Relaxed structures: I4/mmm Pt2Si(100) on C2/c Ba2ZnO3(001)

3 cells of Pt2Si(100) on 2 of Ba2ZnO3(001), with [001] along [100]; the film is strained by −2.5% and −4.1% in the plane and +4.2% along its normal. The learned potential PET-MAD placed the film on the substrate, for up to three pairs of terminations. DFT then relaxed up to 6 Å on each side of the interface, with the rest of the substrate held and the rest of the film rigid, and the same atoms of each slab alone.

The interface (24 Ba, 36 O, 36 Pt, 18 Si and 12 Zn atoms), relaxed in r2SCAN+rVV10:
126
Lattice="5.8028 0 0 0 11.3282 0 0 0 44.8" pbc="T T F"
O 0.705 4.355 7.274
O 3.606 10.02 7.274
Ba 3.178 4.28 7.589
Ba 0.277 9.944 7.589
O 2.915 1.947 8.438
O 0.014 7.611 8.438
Zn 3.253 0.021 8.607
Ba 0.329 2.322 8.649
Zn 0.351 5.685 8.607
Ba 3.23 7.986 8.649
O 2.006 5.615 9.733
O 4.907 11.279 9.733
O 4.865 4.572 9.766
O 1.963 10.236 9.766
Zn 3.605 5.649 10.851
Zn 0.703 11.313 10.851
Ba 3.586 2.306 11.036
Ba 0.684 7.97 11.036
O 0.956 1.919 11.249
O 3.857 7.583 11.249
Ba 0.692 4.479 11.958
Ba 3.593 10.143 11.958
O 3.439 4.546 12.493
O 0.537 10.21 12.493
O 3.748 1.118 13.355
O 0.846 6.782 13.355
Ba 0.7 1.177 13.867
Ba 3.602 6.841 13.867
O 0.402 3.725 14.59
O 3.303 9.389 14.59
Ba 3.605 3.339 14.838
Ba 0.704 9.003 14.838
Zn 0.693 5.641 14.971
Zn 3.594 11.305 14.971
O 2.332 1.077 16.058
O 2.332 5.631 16.058
O 5.234 6.741 16.058
O 5.234 11.295 16.058
Zn 3.972 5.641 17.144
Zn 1.07 11.305 17.144
Ba 1.06 3.339 17.277
Ba 3.961 9.003 17.277
O 4.263 3.725 17.525
O 1.361 9.389 17.525
Ba 3.964 1.177 18.248
Ba 1.063 6.841 18.248
O 0.917 1.118 18.76
O 3.818 6.782 18.76
O 1.226 4.546 19.622
O 4.127 10.21 19.622
Ba 1.097 10.153 20.129
Ba 3.912 4.466 20.174
O 0.826 7.608 20.834
O 3.774 1.92 20.887
Ba 0.975 2.331 21.047
Ba 3.999 7.989 21.05
Zn 1.012 5.683 21.228
Zn 4.001 0.013 21.272
O 5.504 4.638 22.322
O 2.725 10.223 22.317
O 2.61 5.725 22.392
O 5.584 11.244 22.454
Zn 1.526 0.135 23.32
Ba 1.457 7.934 23.445
O 1.766 2.025 23.516
Zn 4.272 5.754 23.505
O 4.725 7.621 23.567
Ba 4.278 2.199 23.796
Ba 1.339 4.348 24.32
Ba 4.429 9.903 24.542
O 1.537 10.179 24.809
O 3.94 4.462 24.944
Si 1.599 10.288 26.452
Pt 3.512 4.577 27.065
Pt 3.18 0.651 27.221
Pt 0.333 0.808 27.214
Si 1.933 6.525 27.238
Si 1.924 2.608 27.292
Pt 0.389 8.395 27.289
Pt 3.128 8.539 27.321
Pt 0.624 4.577 27.414
Si 4.725 0.778 29.186
Si 4.761 4.591 29.217
Si 4.722 8.415 29.216
Pt 3.286 2.712 29.299
Pt 0.401 6.509 29.348
Pt 3.28 6.464 29.279
Pt 0.44 10.269 29.327
Pt 0.402 2.667 29.358
Pt 3.248 10.274 29.388
Pt 0.349 0.808 31.375
Pt 3.321 0.842 31.373
Si 1.834 2.71 31.363
Pt 0.353 4.594 31.374
Pt 3.321 4.598 31.361
Si 1.832 6.478 31.35
Pt 3.318 8.347 31.367
Pt 0.35 8.38 31.372
Si 1.836 10.262 31.369
Si 4.739 0.82 33.449
Pt 0.425 2.707 33.427
Pt 3.25 2.708 33.426
Si 4.739 4.596 33.449
Pt 0.425 6.483 33.427
Pt 3.25 6.484 33.426
Si 4.739 8.372 33.449
Pt 0.425 10.259 33.427
Pt 3.25 10.26 33.426
Pt 0.362 0.818 35.456
Pt 3.312 0.818 35.456
Pt 0.362 4.594 35.456
Pt 3.312 4.594 35.456
Pt 0.362 8.37 35.456
Pt 3.312 8.37 35.456
Si 1.839 2.707 35.589
Si 1.839 6.483 35.589
Si 1.839 10.259 35.589
Pt 0.377 2.705 37.527
Pt 3.314 2.704 37.523
Pt 0.377 6.481 37.527
Pt 3.314 6.48 37.523
Pt 0.377 10.257 37.527
Pt 3.314 10.256 37.523
Si 4.745 0.818 37.58
Si 4.745 4.594 37.58
Si 4.745 8.37 37.58

The strained slab of I4/mmm Pt2Si(100) alone (36 Pt and 18 Si atoms), relaxed in r2SCAN+rVV10:
54
Lattice="5.8028 0 0 0 11.3282 0 0 0 24" pbc="T T F"
Si 1.849 2.712 6.729
Si 1.849 6.488 6.729
Si 1.849 10.264 6.729
Pt 0.441 0.824 6.87
Pt 3.257 0.824 6.87
Pt 0.441 4.6 6.87
Pt 3.257 4.6 6.87
Pt 0.441 8.376 6.87
Pt 3.257 8.376 6.87
Si 4.75 0.824 8.803
Si 4.75 4.6 8.803
Si 4.75 8.376 8.803
Pt 0.42 2.712 8.915
Pt 3.277 2.712 8.915
Pt 0.42 6.488 8.915
Pt 3.277 6.488 8.915
Pt 0.42 10.264 8.915
Pt 3.277 10.264 8.915
Si 1.848 2.712 10.942
Si 1.848 6.488 10.942
Si 1.848 10.264 10.942
Pt 0.365 0.824 10.957
Pt 3.331 0.824 10.957
Pt 0.365 4.6 10.957
Pt 3.331 4.6 10.957
Pt 0.365 8.376 10.957
Pt 3.331 8.376 10.957
Si 4.75 0.824 13.036
Pt 0.435 2.711 13.014
Pt 3.26 2.712 13.013
Si 4.75 4.6 13.036
Pt 0.435 6.487 13.014
Pt 3.26 6.488 13.013
Si 4.75 8.376 13.036
Pt 0.435 10.264 13.014
Pt 3.26 10.264 13.013
Pt 0.373 0.823 15.043
Pt 3.323 0.823 15.043
Pt 0.373 4.599 15.043
Pt 3.323 4.599 15.043
Pt 0.373 8.375 15.043
Pt 3.323 8.375 15.043
Si 1.85 2.711 15.176
Si 1.85 6.487 15.176
Si 1.85 10.263 15.176
Pt 0.388 2.709 17.114
Pt 3.325 2.708 17.11
Pt 0.388 6.486 17.114
Pt 3.325 6.485 17.11
Pt 0.388 10.261 17.114
Pt 3.325 10.261 17.11
Si 4.756 0.822 17.167
Si 4.756 4.598 17.167
Si 4.756 8.374 17.167
